Relaxed surfaces of ErNiAl (P-62m)

Miller indices refer to the conventional cell with roughly a = 6.9 Å, c = 3.9 Å. A slab's termination, or an adsorbate's site, needn't be the most stable one. Unless it was free, the lattice is the bulk crystal's, which may come from another functional.

A (11-21) slab (15 Al, 15 Er and 15 Ni atoms), relaxed in r2SCAN with the first 15 atoms held:
45
Lattice="7.8915 0 0 -1.2406 7.7934 0 0 0 26.8339" pbc="T T F"
Ni 3.607 4.226 11.468
Al 5.228 6.127 11.537
Ni 2.705 0.087 12.744
Ni -0.339 2.685 12.744
Er 5.38 0.918 12.955
Er 0.061 5.457 12.955
Al 5.228 3.94 13.348
Al 3.069 5.783 13.348
Er 2.336 2.737 13.6
Ni 5.41 6.34 14.021
Al 0.381 0.446 14.089
Ni 4.509 2.201 15.297
Ni 1.465 4.798 15.297
Er 7.183 3.031 15.507
Er 1.864 7.571 15.507
Er 4.224 1.229 7.888
Ni 5.776 3.456 7.923
Er 0.55 4.365 7.888
Ni 2.505 6.247 7.923
Al 7.333 1.527 8.26
Al 0.356 7.482 8.26
Er 5.325 6.24 8.534
Ni 1.747 2.047 8.933
Al 3.403 3.988 8.923
Ni 5.715 0.572 10.087
Ni -0.334 5.734 10.087
Er 6.13 3.355 10.442
Er 2.349 6.581 10.442
Al 3.408 1.829 10.788
Al 1.27 3.654 10.788
Er 0.511 0.599 11.065
Al 6.104 0.099 15.887
Al -0.862 6.043 15.887
Er 4.147 4.859 16.113
Al 2.19 2.566 16.546
Ni 0.548 0.642 16.578
Ni 6.341 4.335 17.922
Ni 3.284 6.944 17.922
Er 4.932 1.907 18.026
Er 1.108 5.171 18.026
Al 2.249 0.505 18.476
Al 0.145 2.3 18.476
Er 5.961 6.985 18.581
Ni 2.508 2.939 18.837
Al 4.047 4.743 19.064

A (11-20) slab (9 Al, 9 Er and 9 Ni atoms), relaxed in r2SCAN with the first 9 atoms held:
27
Lattice="3.7725 0 0 0 12.0056 0 0 0 24.6703" pbc="T T F"
Al 1.886 6.003 11.106
Er 0 3.496 11.298
Er 0 8.509 11.298
Er 0 0 12.173
Ni 1.886 2.001 12.745
Ni 0 6.003 12.745
Ni 1.886 10.005 12.745
Al 1.886 4.583 13.565
Al 1.886 7.422 13.565
Al 1.886 0 7.793
Er 0 2.462 7.92
Er 0 9.544 7.92
Er 0 6.003 8.742
Ni 1.886 3.96 9.286
Ni 1.886 8.046 9.286
Ni 0 0 9.4
Al 1.886 1.432 10.123
Al 1.886 10.573 10.123
Al 1.886 0 14.499
Er 0 2.52 14.724
Er 0 9.485 14.724
Er 0 6.003 15.649
Ni 1.886 3.854 16.003
Ni 1.886 8.152 16.003
Ni 0 0 16.192
Al 1.886 1.42 16.887
Al 1.886 10.586 16.887

A (10-10) slab (9 Al, 9 Er and 9 Ni atoms), relaxed in r2SCAN with the first 12 atoms held:
27
Lattice="3.7725 0 0 0 6.9314 0 0 0 32.7071" pbc="T T F"
Al 1.886 2.646 13.062
Ni 1.886 0 13.643
Er 0 4.913 14.148
Er 0 1.447 15.138
Ni 1.886 3.466 15.644
Al 1.886 6.112 16.225
Ni 0 0 17.645
Al 1.886 1.639 17.645
Er 0 4.037 17.645
Al 1.886 6.112 19.064
Ni 1.886 3.466 19.646
Er 0 1.447 20.151
Ni 1.886 3.356 7.928
Er 0 1.473 8.233
Er 0 4.909 9.145
Ni 1.886 0.032 9.715
Al 1.886 2.651 10.259
Er 0 0.569 11.641
Ni 0 3.461 11.627
Al 1.886 5.11 11.639
Er 0 4.944 21.123
Ni 1.886 0.086 21.811
Al 1.886 2.692 22.189
Al 1.886 5.169 23.54
Er 0 0.71 23.701
Ni 0 3.633 23.696
Al 1.886 2.866 24.911

A (20-21) slab (15 Al, 15 Er and 15 Ni atoms), relaxed in r2SCAN with the first 16 atoms held:
45
Lattice="6.9314 0 0 3.4657 9.6416 0 0 0 26.2408" pbc="T T F"
Al 5.292 7.38 11.555
Ni 6.931 1.937 12.337
Er 5.484 4.344 12.342
Al 7.751 6.497 12.665
Ni 6.931 8.856 12.729
Er 9.826 8.856 12.729
Al 4.285 1.575 12.792
Er 2.019 3.728 13.116
Ni 3.466 6.135 13.12
Al 1.826 0.691 13.903
Ni 6.931 4.889 14.686
Er 5.484 7.296 14.69
Al 7.751 9.449 15.014
Ni 3.466 2.167 15.078
Er 6.36 2.167 15.078
Al 4.285 4.527 15.141
Er 8.853 8.157 7.76
Ni 3.271 5.637 7.889
Al 0.85 0.585 8.015
Er 2.868 2.9 8.045
Al 7.762 5.22 8.138
Ni 7.008 2.862 8.203
Er 5.445 7.419 8.469
Ni 3.271 0.115 8.565
Al 5.274 4.431 9.114
Ni 3.465 8.638 9.882
Er 5.458 1.38 9.964
Al 7.759 3.55 10.355
Er 2.881 5.93 10.403
Ni 6.887 5.909 10.364
Al 7.72 8.266 10.468
Ni 3.456 3.183 10.691
Er 2.021 0.793 10.837
Er 8.929 6.693 15.391
Ni 3.484 9.121 15.528
Al 1.832 3.653 16.345
Er 2.048 0.617 16.988
Ni 6.935 7.828 17.159
Al 4.3 2.888 17.348
Ni 3.451 5.227 17.335
Er 6.331 5.158 17.395
Al 4.35 7.519 17.529
Ni 6.794 2.468 17.576
Er 5.478 0.029 17.705
Al 8.84 6.731 18.351

A (21-30) slab (15 Al, 15 Er and 15 Ni atoms), relaxed in r2SCAN with the first 14 atoms held:
45
Lattice="3.7725 0 0 0 18.3388 0 0 0 25.8679" pbc="T T F"
Al 1.886 5.31 10.982
Er 0 10.364 11.23
Ni 1.886 17.029 11.421
Ni 0 13.099 12.178
Er 0 3.498 12.552
Al 1.886 14.648 12.714
Al 1.886 1 12.837
Er 0 7.097 12.751
Ni 1.886 9.169 12.934
Al 1.886 11.86 13.251
Er 0 16.914 13.499
Ni 1.886 5.24 13.69
Ni 0 1.31 14.447
Er 0 10.047 14.821
Ni 0 0.014 7.972
Er 0 8.771 8.085
Al 1.886 1.434 8.276
Er 0 12.39 8.279
Al 1.886 6.338 8.449
Ni 1.886 14.419 8.627
Al 1.886 16.977 8.638
Er 0 3.875 8.965
Ni 1.886 10.497 9.133
Ni 0 6.597 9.985
Er 0 15.263 10.298
Er 0 0.535 10.512
Ni 1.886 2.665 10.532
Al 1.886 8.148 10.461
Al 1.886 12.785 10.572
Al 1.886 2.858 14.985
Er 0 13.647 14.997
Al 1.886 7.565 15.081
Ni 1.886 15.762 15.287
Al 1.886 0.082 15.515
Er 0 5.114 15.724
Ni 1.886 11.757 16.131
Ni 0 7.872 16.782
Er 0 16.606 17.122
Ni 1.886 4.048 17.236
Al 1.886 9.342 17.215
Er 0 1.931 17.305
Al 1.886 14.095 17.336
Al 1.886 6.558 17.666
Ni 1.886 0.094 17.927
Er 0 11.726 17.964

A (21-31) slab (18 Al, 18 Er and 18 Ni atoms), relaxed in r2SCAN with the first 22 atoms held:
54
Lattice="7.8915 0 0 0.5628 10.2301 0 0 0 26.6252" pbc="T T F"
Ni 6.651 0.502 11.208
Al 7.032 8.241 11.155
Ni 4.509 4.36 11.532
Er 7.183 5.216 11.529
Er 4.139 7.139 11.699
Er 3.105 2.065 12.34
Al 6.113 2.479 12.64
Al 2.184 5.043 12.745
Ni 3.268 9.558 12.828
Al 0.381 0.694 13.1
Ni 0.563 3.186 13.152
Ni 6.312 7.043 13.476
Er 1.095 7.9 13.473
Er 5.943 9.822 13.643
Er 4.908 4.748 14.285
Al 7.916 5.162 14.584
Al 3.988 7.726 14.689
Ni 4.509 2.011 14.773
Al 2.184 3.377 15.044
Ni 2.366 5.869 15.097
Er 2.336 0.353 15.417
Ni 8.115 9.726 15.421
Er 4.158 10.007 7.819
Ni 1.52 9.225 7.945
Er 0.536 1.825 8
Er 7.883 6.955 8.465
Al 3.063 7.358 8.768
Al 7.074 9.854 8.846
Ni 7.419 4.189 9.111
Al 5.223 5.598 9.189
Ni 5.386 8.037 9.276
Ni 2.692 1.608 9.609
Er 5.36 2.506 9.591
Er 2.282 4.428 9.798
Er 1.867 9.644 10.436
Al 4.891 10.019 10.722
Al 0.349 2.374 10.846
Ni 1.433 6.85 10.79
Er 7.189 2.28 15.543
Er 6.735 7.43 16.181
Al 5.252 0.197 16.516
Al 1.849 7.802 16.628
Ni 6.29 4.681 16.806
Al 4.104 6.152 17.001
Ni 4.141 8.601 17.01
Er 4.135 3.008 17.324
Ni 1.464 2.136 17.467
Er 1.039 4.944 17.466
Er 0.609 10.078 18.127
Al 3.151 0.364 18.397
Ni 7.925 7.514 18.407
Al 7.038 2.805 18.458
Ni 5.483 0.996 18.712
Al 5.779 8.75 18.76
